Relaxed structures: Fm-3m Cu(111) on R-3m Sb2Te3(0001)

3 cells of Cu(111) on 1 of Sb2Te3(0001), with [11-2] along [1-210]; the film is strained by −2.1% and −2.1% in the plane and +1.4% along its normal. The learned potential PET-MAD placed the film on the substrate, for up to three pairs of terminations. DFT then relaxed up to 6 Å on each side of the interface, with the rest of the substrate held and the rest of the film rigid, and the same atoms of each slab alone.

The slab of R-3m Sb2Te3(0001) alone (6 Sb and 9 Te atoms), relaxed in r2SCAN+rVV10:
15
Lattice="4.2821 0 0 -2.141 3.7084 0 0 0 43.2" pbc="T T F"
Te 0.005 0 7.561
Sb 2.145 1.239 9.252
Te 0.002 2.474 11.224
Sb 0 0 13.192
Te 2.141 1.236 14.893
Te 0 2.472 17.922
Sb 0 0 19.623
Te 2.141 1.236 21.597
Sb 0 2.472 23.571
Te 0 0 25.272
Te 2.141 1.236 28.301
Sb 0 2.472 30.002
Te 4.279 0.002 31.971
Sb 2.133 1.234 33.946
Te -0.005 2.471 35.639

The strained slab of Fm-3m Cu(111) alone (18 Cu atoms), relaxed in r2SCAN+rVV10:
18
Lattice="4.2821 0 0 -2.141 3.7084 0 0 0 24" pbc="T T F"
Cu 2.876 0.015 6.803
Cu 0.735 1.251 6.803
Cu -1.406 2.488 6.803
Cu 0.03 0.031 8.872
Cu 2.171 1.267 8.872
Cu 0.03 2.503 8.872
Cu 1.464 0.041 10.947
Cu -0.677 1.277 10.947
Cu 1.464 2.513 10.947
Cu 2.901 0.057 13.027
Cu 0.76 1.293 13.027
Cu -1.381 2.529 13.027
Cu 0.043 0.05 15.084
Cu 2.184 1.286 15.084
Cu 0.043 2.522 15.084
Cu 1.471 0.05 17.142
Cu -0.67 1.286 17.142
Cu 1.471 2.523 17.142
